Relaxed structures from a DFT study of these cases:
- rutile TiO2 with 1 Be for Ti and 1 O vacancy in 12 formula units; lowest arrangement found, stress-free
- anatase TiO2 with 1 Be for Ti and 1 O vacancy in 12 formula units; lowest arrangement found, stress-free
- α-PbO2-type TiO2 with 1 Be for Ti and 1 O vacancy in 12 formula units; lowest arrangement found, stress-free

They can include metastable forms, forms that only their symmetry keeps from distorting, and reference structures, such as a clean host or a free molecule. Many lattices were held, and may come from another functional. Learned potentials proposed many of the starting structures, and made any amorphous part.

A crystal, started in the rutile structure (1 Be, 23 O and 11 Ti atoms), loosely relaxed in PBEsol with the lattice free:
35
Lattice="4.5197 4.6118 0.0045 4.667 -4.7593 0.0029 -0.007 -0.0018 -8.7671" pbc="T T T"
Ti 4.718 -4.694 -8.723
Ti 4.703 -0.142 -8.398
O 3.556 0.861 -7.433
Ti 2.449 2.241 -7.354
O 0.968 -0.798 -7.313
O 8.221 0.746 -7.318
Ti 6.886 2.141 -7.26
O 5.599 -1.057 -7.202
O 5.879 -3.13 -5.835
O 3.402 -1.653 -5.832
Be 4.985 -1.659 -5.833
Ti 0.049 -0.055 -5.794
O 5.907 1.536 -5.846
O 3.259 3.137 -5.835
O 5.605 -1.054 -4.471
O 0.986 -0.814 -4.377
O 8.236 0.744 -4.363
Ti 6.782 2.266 -4.443
Ti 2.441 2.23 -4.312
O 3.569 0.867 -4.239
Ti 4.716 -0.137 -3.274
Ti 4.591 -4.585 -2.863
O 3.259 -1.417 -2.887
O 5.92 1.377 -2.917
O 6.003 -3.231 -2.824
O 7.804 -1.522 -2.842
Ti 2.285 -2.211 -1.466
O 0.919 -0.857 -1.459
O 5.336 -0.733 -1.452
O 3.723 -3.798 -1.449
Ti 6.59 -2.036 -1.449
O 6.007 -3.236 -0.078
O 7.812 -1.521 -0.059
O 3.253 -1.428 -0.013
O 5.907 1.373 0.004

A crystal, started in the rutile structure (1 Be, 23 O and 11 Ti atoms), relaxed in PBEsol with the lattice free:
35
Lattice="4.6511 4.6577 0.0136 4.5694 -4.5759 0.0027 -0.0158 -0.0107 -8.7771" pbc="T T T"
O 6.024 1.485 -8.748
O 3.264 3.257 -8.691
Ti 6.824 -2.273 -7.546
O 3.666 -3.679 -7.294
Ti 2.35 -2.194 -7.341
O 5.476 -0.87 -7.293
O 3.691 0.953 -7.278
O 5.519 3.754 -7.263
O 5.927 -3.198 -5.887
Ti 4.593 0.137 -5.865
O 3.176 -1.366 -5.815
O 7.759 -1.347 -5.828
Ti 9.096 -0.034 -5.835
O 6.025 1.461 -5.814
Ti 6.768 -2.352 -4.614
O 5.532 -0.868 -4.362
O 3.699 0.992 -4.369
Ti 6.893 2.364 -4.396
O 8.324 0.964 -4.309
O 5.494 3.774 -4.307
Ti 4.814 -4.272 -2.915
O 3.197 -1.378 -2.914
Ti 4.618 -0.038 -2.884
O 6.02 1.481 -2.909
O 1.57 1.544 -2.833
O 0.872 -0.869 -1.527
O 5.509 -0.765 -1.456
O 8.304 0.944 -1.495
Ti 6.889 2.356 -1.483
O 3.696 0.94 -1.448
Be 2.253 1.461 -1.393
O 1.421 1.337 -0.069
O 3.195 -1.367 -0.01
Ti 9.11 0.007 0.008
Ti 4.71 0.059 -0.05

A crystal, started in the rutile structure (1 Be, 23 O and 11 Ti atoms), relaxed in r2SCAN+rVV10 with the lattice free:
35
Lattice="4.6378 4.6427 0.0135 4.5645 -4.5693 0.0026 -0.0156 -0.0106 -8.8069" pbc="T T T"
O 6.005 1.473 -8.779
O 3.252 3.25 -8.722
Ti 6.815 -2.28 -7.573
O 3.666 -3.667 -7.323
Ti 2.338 -2.2 -7.343
O 5.465 -0.878 -7.324
O 3.683 0.944 -7.307
O 5.507 3.744 -7.291
O 5.92 -3.196 -5.9
O 7.744 -1.348 -5.859
Ti 9.075 -0.036 -5.856
Ti 4.599 0.141 -5.883
O 3.174 -1.361 -5.835
O 6.017 1.456 -5.841
Ti 6.762 -2.35 -4.624
Ti 2.257 -2.266 -4.398
O 5.528 -0.867 -4.377
O 3.696 0.995 -4.389
O 8.302 0.952 -4.326
O 5.473 3.756 -4.324
Ti 4.798 -4.276 -2.923
O 3.189 -1.374 -2.93
Ti 4.626 -0.025 -2.888
O 6.006 1.471 -2.923
O 1.562 1.53 -2.843
O 5.497 -0.771 -1.463
O 3.688 0.941 -1.459
O 8.281 0.934 -1.502
Ti 6.867 2.332 -1.463
O 5.501 3.766 -1.521
Be 2.25 1.453 -1.407
O 1.424 1.334 -0.085
O 3.183 -1.367 -0.013
Ti 4.681 0.032 -0.048
Ti 9.096 -0.005 0.009

A crystal, started in the rutile structure (1 Be, 23 O and 11 Ti atoms), relaxed in LDA with the lattice free:
35
Lattice="4.5945 4.5984 0.001 4.5279 -4.5318 0.0042 -0.0054 0.0027 -8.7103" pbc="T T T"
O 5.962 1.462 -8.695
O 3.212 3.196 -8.695
Ti 6.767 -2.254 -7.489
Ti 2.304 -2.201 -7.265
O 5.433 -0.863 -7.24
O 3.658 0.947 -7.234
O 8.224 0.952 -7.247
O 5.451 3.699 -7.23
O 5.869 -3.173 -5.855
O 3.158 -1.342 -5.776
O 7.681 -1.34 -5.804
Ti 9.008 -0.03 -5.796
Ti 4.548 0.12 -5.818
O 5.969 1.443 -5.785
Ti 6.704 -2.329 -4.579
Ti 2.245 -2.246 -4.352
O 3.65 -3.647 -4.288
O 5.481 -0.859 -4.339
O 3.661 0.99 -4.34
O 5.443 3.734 -4.288
Ti 4.79 -4.218 -2.882
O 3.169 -1.357 -2.895
Ti 4.592 -0.005 -2.858
O 5.959 1.452 -2.904
O 1.571 1.557 -2.802
O 8.217 0.927 -1.498
Ti 6.828 2.327 -1.461
O 5.452 3.723 -1.524
O 5.453 -0.779 -1.449
O 3.656 0.932 -1.442
Be 2.254 1.559 -1.359
O 1.393 1.303 -0.073
O 3.159 -1.357 -0.008
Ti 4.632 0.025 -0.048
Ti 9.016 -0.025 -0.008

A crystal, started in the columbite structure (1 Be, 23 O and 11 Ti atoms), loosely relaxed in PBEsol with the lattice free:
35
Lattice="4.5067 -0.0796 -4.8449 4.4591 5.4988 0.0451 4.6336 -5.6027 4.8736" pbc="T T T"
Ti 4.533 0.893 -3.806
Ti 6.755 3.557 -3.601
O 5.541 -0.785 -2.763
O 5.721 1.973 -2.775
O 3.413 0.647 -2.086
O 7.968 0.487 -1.985
O 7.772 3.304 -1.951
O 7.742 -2.275 -1.913
Ti 4.267 -0.706 -1.318
Ti 11.467 1.504 -1.233
Ti 6.791 1.685 -1.176
Ti 9.031 -1.088 -1.146
O 1.055 0.577 -0.459
O 5.544 0.509 -0.367
O 10.099 0.547 -0.381
O 10.291 -2.289 -0.336
O 5.717 3.268 -0.305
O 7.924 -3.683 0.278
O 3.509 -0.776 0.428
O 3.281 2.017 0.424
O 7.835 2.022 0.436
O 12.618 -0.885 0.458
O 8.033 -0.75 0.49
Ti 9.057 0.813 1.129
Ti 2.227 -1.875 1.299
Ti 4.497 0.878 1.258
Be 7.163 -0.974 1.883
O 5.691 -3.621 2.109
O 10.185 -0.872 2.082
O 5.584 -0.701 2.149
O 5.733 2.034 2.118
O 7.85 -2.134 2.848
O 7.954 0.34 2.759
Ti 6.8 -3.575 3.509
Ti 9.245 -1.154 3.712

A crystal, started in the columbite structure (1 Be, 23 O and 11 Ti atoms), loosely relaxed in PBEsol with the lattice free:
35
Lattice="4.5509 -0.0223 -4.8879 4.5454 5.4846 0.0198 4.5684 -5.4859 4.8791" pbc="T T T"
Ti 6.856 3.663 -3.616
Ti 4.58 0.822 -3.491
O 5.625 -0.601 -2.962
O 5.778 2.07 -2.832
O 7.795 -2.13 -1.951
O 3.415 0.61 -1.983
O 8.109 0.599 -2.047
O 7.81 3.422 -2.005
Ti 11.516 1.64 -1.313
Ti 9.109 -0.943 -1.249
Be 3.54 -0.767 -1.2
Ti 6.942 1.775 -1.234
O 10.361 -2.097 -0.415
O 10.168 0.641 -0.414
O 0.973 0.688 -0.403
O 5.706 0.735 -0.346
O 5.805 3.405 -0.35
O 7.747 -3.36 0.368
O 3.493 -0.684 0.356
O 8.095 -0.687 0.395
O 12.605 -0.658 0.393
O 3.31 2.079 0.422
O 7.966 2.093 0.396
Ti 4.639 0.832 1.099
Ti 9.183 0.949 1.17
Ti 2.242 -1.792 1.301
Ti 7.044 -1.861 1.392
O 5.802 -3.366 2.026
O 5.604 -0.719 2.004
O 10.17 -0.672 2.073
O 5.82 2.07 2.091
O 8.094 0.555 2.789
O 7.958 -2.132 2.886
Ti 9.225 -0.925 3.75
Ti 6.777 -3.646 3.773

A crystal, started in the columbite structure (1 Be, 23 O and 11 Ti atoms), loosely relaxed in PBEsol with the lattice free:
35
Lattice="4.4756 -0.016 -4.8323 4.5784 5.4932 0.1131 4.6274 -5.4327 4.955" pbc="T T T"
Ti 4.583 0.998 -3.551
Ti 6.85 3.648 -3.553
O 5.497 -0.641 -2.813
O 5.792 2.109 -2.713
O 3.479 0.659 -1.985
O 8.048 0.578 -1.901
O 7.846 3.388 -1.94
Ti 4.48 -0.956 -1.111
Ti 6.879 1.75 -1.119
Ti 9.41 -0.595 -0.926
O 1.072 0.674 -0.357
O 5.577 0.673 -0.358
O 5.742 3.436 -0.395
O 5.801 -1.943 -0.349
Be 11.863 0.934 -0.299
O 10.378 -2.022 -0.217
O 10.272 0.758 -0.169
O 3.328 2.14 0.438
O 7.897 -3.406 0.526
O 3.478 -0.693 0.464
O 8.114 -0.588 0.501
O 12.53 -0.459 0.502
O 7.868 2.143 0.538
Ti 6.844 -1.838 1.132
Ti 6.607 3.675 1.145
Ti 4.65 0.964 1.305
Ti 9.074 1.056 1.512
O 5.741 2.186 1.96
O 5.756 -3.309 2.149
O 5.631 -0.631 2.13
O 10.182 -0.568 2.174
O 7.917 -2.04 2.904
O 8.132 0.733 3.078
Ti 9.09 -0.908 3.661
Ti 6.884 -3.617 3.784

A crystal, started in the columbite structure (1 Be, 23 O and 11 Ti atoms), loosely relaxed in PBEsol with the lattice free:
35
Lattice="4.5756 0.0181 -4.9643 4.5419 5.5046 -0.0515 4.4649 -5.4868 4.882" pbc="T T T"
Ti 6.902 3.738 -3.707
O 5.748 2.073 -3.005
O 7.795 -2.025 -2.135
O 7.98 0.656 -2.148
O 7.837 3.369 -2.101
O 3.484 0.515 -1.967
Ti 6.605 1.799 -1.462
Ti 9.048 -0.903 -1.308
Ti 11.331 1.885 -1.185
Ti 4.333 -0.898 -1.026
O 5.741 -2.071 -0.458
O 5.523 0.618 -0.46
O 10.104 0.645 -0.471
O 10.153 -2.17 -0.375
O 1.042 0.755 -0.416
O 5.777 3.401 -0.447
O 7.86 -3.308 0.311
O 12.526 -0.708 0.292
O 8.012 -0.631 0.329
O 7.858 2.013 0.283
Be 9.449 -3.52 0.422
O 3.326 2.085 0.388
O 3.413 -0.689 0.481
Ti 6.941 3.282 1.061
Ti 6.829 -1.768 1.228
Ti 9.146 0.824 1.236
Ti 4.484 0.97 1.283
O 5.763 -3.391 1.97
O 10.064 -0.645 2.013
O 5.699 2.171 2.022
O 5.515 -0.628 2.051
O 7.777 -2.057 2.828
O 7.985 0.718 2.798
Ti 6.91 -3.693 3.53
Ti 9.044 -0.711 3.804

A crystal, started in the columbite structure (1 Be, 23 O and 11 Ti atoms), relaxed in PBEsol with the lattice free:
35
Lattice="4.5305 -0.0219 -4.8921 4.4955 5.4455 -0.0079 4.568 -5.5125 4.9023" pbc="T T T"
Ti 4.528 0.952 -3.665
Ti 6.824 3.636 -3.534
O 5.592 -0.652 -2.839
O 5.71 2.066 -2.78
O 7.803 -2.018 -1.983
O 3.497 0.627 -2.026
O 7.851 3.331 -2.021
Ti 4.569 -0.996 -1.294
Ti 11.295 1.772 -1.209
Be 5.985 2.075 -1.243
Ti 9.158 -1.115 -1.057
O 9.969 0.606 -0.478
O 5.645 0.731 -0.476
O 1.021 0.658 -0.372
O 5.68 3.371 -0.398
O 10.317 -2.219 -0.307
O 5.763 -2.094 -0.34
O 7.821 -3.419 0.425
O 8.009 -0.685 0.428
O 12.537 -0.719 0.428
O 3.542 -0.596 0.433
O 3.298 2.051 0.438
O 7.856 2.139 0.568
Ti 4.699 0.939 1
Ti 2.346 -1.806 1.188
Ti 8.969 0.934 1.193
Ti 6.722 -1.819 1.297
O 5.779 -3.399 2.1
O 10.113 -0.716 2.091
O 5.482 -0.622 2.1
O 5.717 2.074 2.081
O 7.811 -2.12 2.891
O 7.992 0.636 2.876
Ti 6.85 -3.749 3.687
Ti 9.038 -0.939 3.679

A crystal, started in the columbite structure (1 Be, 23 O and 11 Ti atoms), loosely relaxed in r2SCAN+rVV10 with the lattice free:
35
Lattice="4.5294 -0.014 -4.896 4.5016 5.4563 -0.0101 4.5581 -5.5122 4.9069" pbc="T T T"
Ti 4.533 0.961 -3.666
Ti 6.83 3.649 -3.535
O 5.599 -0.636 -2.841
O 5.714 2.079 -2.774
O 7.802 -2.014 -1.989
O 3.498 0.637 -2.03
O 7.873 3.355 -2.036
Ti 4.572 -0.988 -1.292
Ti 11.29 1.786 -1.212
Be 5.944 2.068 -1.241
Ti 9.152 -1.104 -1.064
O 9.97 0.618 -0.476
O 5.637 0.735 -0.466
O 1.026 0.653 -0.371
O 5.682 3.37 -0.407
O 10.306 -2.207 -0.307
O 5.758 -2.092 -0.338
O 7.82 -3.405 0.425
O 8.001 -0.668 0.424
O 12.528 -0.695 0.426
O 3.532 -0.589 0.429
O 3.3 2.06 0.438
O 7.863 2.155 0.559
Ti 4.694 0.945 1.016
Ti 2.345 -1.804 1.182
Ti 8.968 0.951 1.194
Ti 6.729 -1.813 1.293
O 5.77 -3.389 2.104
O 10.11 -0.699 2.092
O 5.482 -0.613 2.102
O 5.717 2.089 2.082
O 7.809 -2.114 2.891
O 7.987 0.642 2.875
Ti 6.836 -3.746 3.69
Ti 9.031 -0.93 3.683

A crystal, started in the columbite structure (1 Be, 23 O and 11 Ti atoms), loosely relaxed in LDA with the lattice free:
35
Lattice="4.4779 -0.0571 -4.846 4.4334 5.3485 0.0226 4.5565 -5.4297 4.8546" pbc="T T T"
Ti 4.463 0.909 -3.609
Ti 6.713 3.528 -3.495
O 5.495 -0.692 -2.803
O 5.621 2.004 -2.738
O 7.724 -2.006 -1.958
O 3.431 0.546 -1.997
O 7.655 3.12 -1.894
Ti 4.477 -1.05 -1.274
Ti 11.196 1.715 -1.172
Be 6.183 2.1 -1.248
Ti 9.081 -1.118 -1.042
O 5.654 0.725 -0.501
O 0.998 0.638 -0.355
O 9.876 0.564 -0.448
O 10.223 -2.228 -0.284
O 5.699 -2.085 -0.331
O 5.612 3.303 -0.349
O 7.751 -3.39 0.43
O 7.939 -0.699 0.435
O 3.528 -0.585 0.419
O 3.259 2.02 0.44
O 12.413 -0.764 0.455
O 7.764 2.091 0.593
Ti 4.702 0.928 0.945
Ti 2.308 -1.772 1.187
Ti 8.884 0.892 1.208
Ti 6.659 -1.812 1.294
O 5.73 -3.36 2.096
O 10.018 -0.734 2.091
O 5.438 -0.603 2.081
O 5.657 2.05 2.09
O 7.744 -2.112 2.871
O 7.919 0.604 2.879
Ti 6.822 -3.708 3.67
Ti 8.97 -0.954 3.676
